Relaxed structures: Fm-3m Ir2P(110) on Pmc21 AlGaN2(100) [wurtzite (11-20)]

4 cells of Ir2P(110) on 3 of AlGaN2(100), with [001] along [010]; the film is strained by −1.7% and −2.4% in the plane and +2.4% along its normal. The learned potential PET-MAD placed the film on the substrate, for up to three pairs of terminations. DFT then relaxed up to 6 Å on each side of the interface, with the rest of the substrate held and the rest of the film rigid, and the same atoms of each slab alone.

The interface (36 Al, 36 Ga, 48 Ir, 72 N and 24 P atoms), relaxed in r2SCAN+rVV10:
216
Lattice="0 5.4351 0 -15.2632 0 0 0 0 43.2" pbc="T T F"
N -14.648 0.947 6.978
N -9.56 0.947 6.978
N -4.472 0.947 6.978
N -12.105 4.485 6.978
N -7.017 4.485 6.978
N -1.93 4.485 6.978
Ga -12.839 0.736 7.158
Ga -7.752 0.736 7.158
Ga -2.664 0.736 7.158
Ga -10.296 4.695 7.157
Ga -5.208 4.695 7.157
Ga -0.12 4.695 7.157
Al -15.259 1.836 8.486
N -12.06 1.845 8.51
Al -10.171 1.836 8.486
N -6.972 1.845 8.51
Al -5.084 1.836 8.486
N -1.884 1.845 8.51
N -14.607 3.588 8.511
Al -12.718 3.597 8.484
N -9.519 3.588 8.511
Al -7.631 3.597 8.484
N -4.431 3.588 8.511
Al -2.543 3.597 8.484
Ga -12.723 0.906 10.111
Ga -7.635 0.906 10.111
Ga -2.547 0.906 10.111
N -14.685 0.953 10.088
N -9.597 0.953 10.088
N -4.509 0.953 10.088
N -12.142 4.481 10.087
Ga -10.18 4.528 10.111
N -7.054 4.481 10.087
Ga -5.092 4.528 10.111
N -1.966 4.481 10.087
Ga -0.004 4.528 10.111
N -12.069 1.85 11.661
Al -10.177 1.818 11.662
N -6.981 1.85 11.661
Al -5.09 1.818 11.662
N -1.894 1.85 11.661
Al -0.002 1.818 11.662
N -14.614 3.585 11.661
Al -12.722 3.617 11.662
N -9.526 3.585 11.661
Al -7.634 3.617 11.662
N -4.438 3.585 11.661
Al -2.546 3.617 11.662
N -14.683 0.944 13.23
Ga -12.722 0.915 13.23
N -9.595 0.944 13.23
Ga -7.634 0.915 13.23
N -4.507 0.944 13.23
Ga -2.546 0.915 13.23
N -12.139 4.491 13.23
Ga -10.178 4.52 13.23
N -7.051 4.491 13.23
Ga -5.09 4.52 13.23
N -1.963 4.491 13.23
Ga -0.002 4.52 13.23
Al -10.176 1.816 14.801
Al -5.088 1.816 14.801
Al 0 1.816 14.801
N -12.064 1.854 14.801
N -6.976 1.854 14.801
N -1.889 1.854 14.801
N -14.608 3.581 14.801
Al -12.72 3.619 14.801
N -9.52 3.581 14.801
Al -7.632 3.619 14.801
N -4.433 3.581 14.801
Al -2.544 3.619 14.801
N -14.683 0.944 16.371
Ga -12.722 0.915 16.371
N -9.595 0.944 16.371
Ga -7.634 0.915 16.371
N -4.507 0.944 16.371
Ga -2.546 0.915 16.371
N -12.139 4.491 16.371
Ga -10.178 4.52 16.371
N -7.051 4.491 16.371
Ga -5.09 4.52 16.371
N -1.963 4.491 16.371
Ga -0.002 4.52 16.371
Al -10.176 1.816 17.942
Al -5.088 1.816 17.942
Al 0 1.816 17.942
N -12.064 1.854 17.942
N -6.976 1.854 17.942
N -1.889 1.854 17.942
N -14.608 3.581 17.942
Al -12.72 3.619 17.942
N -9.52 3.581 17.942
Al -7.632 3.619 17.942
N -4.433 3.581 17.942
Al -2.544 3.619 17.942
N -14.678 0.943 19.5
Ga -12.719 0.923 19.51
N -9.59 0.95 19.514
Ga -7.634 0.91 19.505
N -4.505 0.931 19.511
Ga -2.547 0.907 19.517
N -12.137 4.504 19.511
Ga -10.178 4.528 19.517
N -7.046 4.492 19.5
Ga -5.087 4.512 19.51
N -1.958 4.485 19.514
Ga -0.002 4.525 19.505
Al 0 1.829 21.048
Al -7.632 3.606 21.048
Al -10.175 1.842 21.076
N -6.983 1.836 21.084
Al -5.089 1.796 21.083
N -1.892 1.824 21.105
N -12.06 1.876 21.068
N -14.615 3.599 21.083
Al -12.72 3.639 21.083
N -9.524 3.611 21.105
N -4.428 3.558 21.068
Al -2.543 3.593 21.076
Ga -12.685 0.936 22.645
Ga -7.659 0.868 22.644
N -14.627 0.95 22.591
N -9.602 0.966 22.648
N -6.995 4.484 22.591
Ga -5.053 4.499 22.645
N -1.971 4.469 22.648
Ga -0.027 4.567 22.644
N -4.511 0.906 22.655
Ga -2.558 0.868 22.701
N -12.142 4.529 22.655
Ga -10.189 4.567 22.701
Al -15.23 1.945 24.006
Al -7.598 3.49 24.006
N -12.009 1.976 24.119
N -4.378 3.458 24.119
N -7.034 1.769 24.211
Al -5.145 1.761 24.212
N -1.782 1.814 24.176
Al -10.135 1.927 24.193
Al -2.504 3.508 24.193
N -9.414 3.621 24.176
N -14.666 3.666 24.211
Al -12.777 3.674 24.212
Ir -8.329 1.37 26.073
Ir -0.697 4.065 26.073
Ir -0.8 1.389 26.218
Ir -12.217 1.611 26.173
Ir -4.586 3.823 26.173
Ir -8.432 4.045 26.218
P -10.235 0.104 26.331
P -2.603 5.33 26.331
P -14.139 0.144 26.352
P -6.507 5.29 26.352
Ir -4.564 1.042 26.457
Ir -12.196 4.393 26.458
Ir -10.274 1.358 28.228
P -8.391 2.696 28.23
P -4.578 2.676 28.244
P -0.76 2.738 28.23
P -12.21 2.758 28.244
Ir -2.642 4.076 28.228
Ir -6.522 1.332 28.3
Ir -14.132 1.386 28.265
Ir -2.641 1.361 28.339
Ir -6.5 4.048 28.265
Ir -14.153 4.102 28.3
Ir -10.272 4.073 28.339
P -14.118 0.023 30.285
P -10.295 0.007 30.288
Ir -4.587 1.347 30.292
Ir -12.196 1.382 30.256
Ir -8.396 1.353 30.281
Ir -0.752 1.374 30.292
Ir -12.219 4.087 30.292
Ir -8.384 4.06 30.292
Ir -4.564 4.052 30.256
Ir -0.765 4.081 30.281
P -6.487 5.411 30.285
P -2.664 5.427 30.288
Ir -14.114 1.349 32.288
Ir -10.299 1.349 32.288
Ir -6.483 1.349 32.288
Ir -2.667 1.349 32.288
P -12.206 2.718 32.274
P -8.39 2.718 32.274
P -4.575 2.718 32.274
P -0.759 2.718 32.274
Ir -14.115 4.084 32.288
Ir -10.299 4.084 32.288
Ir -6.483 4.084 32.288
Ir -2.667 4.084 32.288
P -14.113 0.001 34.302
P -10.297 0.001 34.302
P -6.482 0.001 34.302
P -2.666 0.001 34.302
Ir -12.206 1.37 34.269
Ir -8.39 1.37 34.269
Ir -4.574 1.37 34.269
Ir -0.758 1.37 34.269
Ir -12.206 4.065 34.267
Ir -8.39 4.065 34.267
Ir -4.574 4.065 34.267
Ir -0.759 4.065 34.267
Ir -14.116 1.325 36.242
Ir -10.3 1.325 36.242
Ir -6.484 1.325 36.242
Ir -2.668 1.325 36.242
Ir -14.115 4.112 36.241
Ir -10.299 4.112 36.241
Ir -6.483 4.112 36.241
Ir -2.667 4.112 36.241
P -12.208 2.72 36.267
P -8.392 2.72 36.267
P -4.576 2.72 36.267
P -0.76 2.72 36.267

The strained slab of Fm-3m Ir2P(110) alone (48 Ir and 24 P atoms), relaxed in r2SCAN+rVV10:
72
Lattice="0 5.4351 0 -15.2632 0 0 0 0 23.04" pbc="T T F"
Ir -12.207 1.384 6.55
Ir -8.391 1.384 6.55
Ir -4.575 1.383 6.55
Ir -0.759 1.384 6.55
Ir -12.207 4.046 6.549
Ir -8.391 4.046 6.549
Ir -4.575 4.046 6.549
Ir -0.759 4.046 6.549
P -14.114 5.432 6.519
P -10.299 5.433 6.519
P -6.483 5.432 6.519
P -2.667 5.433 6.519
Ir -14.115 1.344 8.518
Ir -10.299 1.344 8.518
Ir -6.483 1.344 8.518
Ir -2.667 1.344 8.518
P -12.207 2.715 8.523
P -8.391 2.715 8.523
P -4.575 2.715 8.523
P -0.759 2.715 8.523
Ir -14.115 4.086 8.517
Ir -10.299 4.086 8.517
Ir -6.483 4.086 8.517
Ir -2.667 4.086 8.517
Ir -12.207 1.363 10.513
Ir -8.391 1.363 10.513
Ir -4.575 1.363 10.513
Ir -0.759 1.363 10.513
Ir -12.207 4.067 10.513
Ir -8.391 4.067 10.513
Ir -4.575 4.067 10.513
Ir -0.76 4.067 10.513
P -14.115 5.432 10.517
P -10.299 5.432 10.517
P -6.483 5.432 10.517
P -2.667 5.432 10.517
Ir -14.115 1.347 12.519
Ir -10.299 1.347 12.519
Ir -6.484 1.347 12.519
Ir -2.668 1.347 12.519
P -12.207 2.716 12.506
P -8.391 2.716 12.506
P -4.575 2.716 12.506
P -0.759 2.716 12.506
Ir -14.116 4.082 12.52
Ir -10.3 4.082 12.52
Ir -6.484 4.082 12.52
Ir -2.668 4.082 12.52
Ir -12.206 1.368 14.501
Ir -8.39 1.368 14.501
Ir -4.575 1.368 14.501
Ir -0.759 1.368 14.501
Ir -12.207 4.063 14.499
Ir -8.391 4.063 14.499
Ir -4.575 4.063 14.499
Ir -0.759 4.063 14.499
P -14.114 5.434 14.533
P -10.298 5.434 14.533
P -6.482 5.434 14.533
P -2.667 5.434 14.533
Ir -14.116 1.323 16.474
Ir -10.301 1.323 16.474
Ir -6.485 1.323 16.474
Ir -2.669 1.323 16.474
P -12.208 2.718 16.499
P -8.393 2.718 16.499
P -4.577 2.718 16.499
P -0.761 2.718 16.499
Ir -14.115 4.11 16.473
Ir -10.3 4.11 16.473
Ir -6.484 4.11 16.473
Ir -2.668 4.11 16.473

The interface (36 Al, 36 Ga, 48 Ir, 72 N and 24 P atoms), relaxed in r2SCAN+rVV10:
216
Lattice="0 5.4351 0 -15.2632 0 0 0 0 43.2" pbc="T T F"
N -12.029 1.844 6.95
N -6.941 1.844 6.95
N -1.853 1.844 6.95
N -14.574 3.591 6.951
N -9.486 3.591 6.951
N -4.398 3.591 6.951
Al -10.269 1.993 7.162
Al -5.181 1.993 7.162
Al -0.094 1.993 7.162
Al -12.814 3.441 7.165
Al -7.726 3.441 7.165
Al -2.639 3.441 7.165
N -14.666 0.937 8.519
Ga -12.71 0.9 8.467
N -9.578 0.937 8.519
Ga -7.622 0.9 8.467
N -4.49 0.937 8.519
Ga -2.534 0.9 8.467
Ga -15.253 4.534 8.468
N -12.123 4.497 8.52
Ga -10.166 4.534 8.468
N -7.035 4.497 8.52
Ga -5.078 4.534 8.468
N -1.947 4.497 8.52
Al -15.261 1.819 10.109
N -12.069 1.841 10.085
Al -10.173 1.819 10.109
N -6.981 1.841 10.085
Al -5.085 1.819 10.109
N -1.893 1.841 10.085
N -14.613 3.593 10.084
Al -12.718 3.615 10.11
N -9.526 3.593 10.084
Al -7.63 3.615 10.11
N -4.438 3.593 10.084
Al -2.542 3.615 10.11
N -14.675 0.94 11.662
Ga -12.716 0.913 11.659
N -9.587 0.94 11.662
Ga -7.629 0.913 11.659
N -4.5 0.94 11.662
Ga -2.541 0.913 11.659
Ga -15.26 4.521 11.659
N -12.131 4.494 11.662
Ga -10.172 4.521 11.659
N -7.043 4.494 11.662
Ga -5.084 4.521 11.659
N -1.956 4.494 11.662
Al -10.176 1.816 13.227
Al -5.088 1.816 13.227
Al 0 1.816 13.227
N -12.064 1.854 13.227
N -6.976 1.854 13.227
N -1.889 1.854 13.227
N -14.608 3.581 13.227
Al -12.72 3.619 13.227
N -9.52 3.581 13.227
Al -7.632 3.619 13.227
N -4.433 3.581 13.227
Al -2.544 3.619 13.227
N -14.683 0.944 14.798
Ga -12.722 0.915 14.798
N -9.595 0.944 14.798
Ga -7.634 0.915 14.798
N -4.507 0.944 14.798
Ga -2.546 0.915 14.798
N -12.139 4.491 14.798
Ga -10.178 4.52 14.798
N -7.051 4.491 14.798
Ga -5.09 4.52 14.798
N -1.963 4.491 14.798
Ga -0.002 4.52 14.798
Al -10.176 1.816 16.369
Al -5.088 1.816 16.369
Al 0 1.816 16.369
N -12.064 1.854 16.369
N -6.976 1.854 16.369
N -1.889 1.854 16.369
N -14.608 3.581 16.369
Al -12.72 3.619 16.369
N -9.52 3.581 16.369
Al -7.632 3.619 16.369
N -4.433 3.581 16.369
Al -2.544 3.619 16.369
N -14.683 0.944 17.939
Ga -12.722 0.915 17.939
N -9.595 0.944 17.939
Ga -7.634 0.915 17.939
N -4.507 0.944 17.939
Ga -2.546 0.915 17.939
N -12.139 4.491 17.939
Ga -10.178 4.52 17.939
N -7.051 4.491 17.939
Ga -5.09 4.52 17.939
N -1.963 4.491 17.939
Ga -0.002 4.52 17.939
Al -10.176 1.811 19.508
N -6.98 1.842 19.512
Al -5.091 1.816 19.506
Al -0.005 1.825 19.514
N -12.068 1.852 19.502
N -1.896 1.856 19.513
N -14.612 3.593 19.512
Al -12.723 3.618 19.506
N -9.528 3.579 19.513
Al -7.637 3.61 19.513
N -4.437 3.583 19.502
Al -2.545 3.624 19.508
Ga -12.731 0.905 21.047
Ga -5.1 4.53 21.047
N -9.592 0.922 21.065
Ga -7.642 0.89 21.073
N -4.513 0.947 21.082
Ga -2.552 0.927 21.087
N -14.686 0.966 21.096
N -12.145 4.488 21.082
Ga -10.184 4.508 21.087
N -7.055 4.469 21.096
N -1.961 4.513 21.065
Ga -0.011 4.545 21.073
Al -10.142 1.801 22.643
N -7.005 1.829 22.642
Al -5.129 1.844 22.64
N -12.019 1.865 22.595
N -14.637 3.606 22.642
Al -12.76 3.59 22.64
N -4.388 3.57 22.595
Al -2.51 3.634 22.643
N -1.897 1.873 22.659
Al -0.014 1.855 22.688
N -9.529 3.562 22.659
Al -7.646 3.58 22.688
Ga -12.682 0.819 24.006
Ga -5.051 4.615 24.006
N -9.537 0.826 24.121
N -1.906 4.609 24.121
Ga -7.591 0.812 24.212
N -14.573 0.98 24.17
N -4.584 0.989 24.197
Ga -2.62 0.976 24.222
N -12.216 4.446 24.197
Ga -10.252 4.459 24.222
N -6.941 4.455 24.17
Ga -15.223 4.623 24.213
Ir -5.866 1.37 26.077
Ir -13.497 4.064 26.077
Ir -9.754 1.143 26.188
Ir -13.591 1.301 26.234
Ir -5.959 4.133 26.234
Ir -2.122 4.291 26.188
P -11.663 2.578 26.391
P -7.764 2.654 26.381
P -0.132 2.78 26.381
P -4.031 2.856 26.391
Ir -2.091 1.63 26.491
Ir -9.722 3.804 26.491
Ir -7.806 1.356 28.249
Ir -0.175 4.077 28.249
P -5.922 0.026 28.254
P -2.108 0.027 28.273
Ir -11.663 1.323 28.292
Ir -4.061 1.388 28.318
Ir -11.693 4.046 28.318
Ir -4.032 4.11 28.292
P -13.554 5.408 28.254
P -9.74 5.406 28.273
Ir -0.163 1.356 28.364
Ir -7.795 4.078 28.365
Ir -13.542 1.339 30.318
Ir -9.726 1.341 30.283
Ir -5.931 1.366 30.304
Ir -2.12 1.363 30.309
P -11.649 2.696 30.309
P -7.826 2.714 30.316
P -4.018 2.738 30.309
P -0.195 2.72 30.316
Ir -13.562 4.068 30.304
Ir -9.751 4.071 30.309
Ir -5.911 4.095 30.318
Ir -2.094 4.093 30.284
P -13.553 0 32.298
P -9.737 0 32.298
P -5.921 0 32.298
P -2.105 0 32.298
Ir -11.645 1.366 32.312
Ir -7.83 1.366 32.312
Ir -4.014 1.366 32.312
Ir -0.198 1.366 32.312
Ir -11.645 4.067 32.312
Ir -7.829 4.067 32.312
Ir -4.013 4.067 32.312
Ir -0.198 4.067 32.312
Ir -13.552 1.347 34.291
Ir -9.736 1.347 34.291
Ir -5.921 1.347 34.291
Ir -2.105 1.347 34.291
P -11.644 2.719 34.326
P -7.828 2.719 34.326
P -4.012 2.719 34.326
P -0.196 2.719 34.326
Ir -13.552 4.087 34.293
Ir -9.736 4.087 34.293
Ir -5.92 4.087 34.293
Ir -2.104 4.087 34.293
P -13.554 0.002 36.291
P -9.738 0.002 36.291
P -5.922 0.002 36.291
P -2.107 0.002 36.291
Ir -11.645 1.394 36.265
Ir -7.829 1.394 36.265
Ir -4.013 1.394 36.265
Ir -0.198 1.394 36.265
Ir -11.646 4.043 36.266
Ir -7.83 4.043 36.266
Ir -4.015 4.043 36.266
Ir -0.199 4.043 36.266
